Relaxed crystal structures

MnFe2P2 (I4/mmm), relaxed in r2SCAN:
{"group": "I4/mmm", "cell": {"a": 3.724, "c": 8.82}, "sites": [["Mn", "2a", 0, 0, 0], ["Fe", "4d", 0, 0.5, 0.25], ["P", "4e", 0, 0, 0.3758]]}
